Relaxed structures: Fm-3m Ni(111) on Im-3m Mo(111)

3 cells of Ni(111) on 1 of Mo(111), with [11-2] along [10-1]; the film is strained by +4.8% and +4.8% in the plane and −5.3% along its normal. The learned potential PET-MAD placed the film on the substrate, for up to three pairs of terminations. DFT then relaxed up to 6 Å on each side of the interface, with the rest of the substrate held and the rest of the film rigid, and the same atoms of each slab alone.

The strained slab of Fm-3m Ni(111) alone (Ni18), relaxed in r2SCAN+rVV10:
18
Lattice="4.4531 0 0 -2.2266 3.8565 0 0 0 23.04" pbc="T T F"
Ni 2.966 0.008 6.663
Ni 0.739 1.293 6.663
Ni -1.487 2.579 6.663
Ni -0.003 0.007 8.575
Ni 2.223 1.292 8.575
Ni -0.003 2.578 8.575
Ni 1.483 0.009 10.517
Ni -0.744 1.295 10.517
Ni 1.483 2.58 10.517
Ni 2.967 0.009 12.468
Ni 0.74 1.294 12.468
Ni -1.487 2.58 12.468
Ni -0.002 0.009 14.365
Ni 2.225 1.294 14.365
Ni -0.002 2.58 14.365
Ni 1.482 0.009 16.262
Ni -0.744 1.294 16.262
Ni 1.482 2.58 16.262
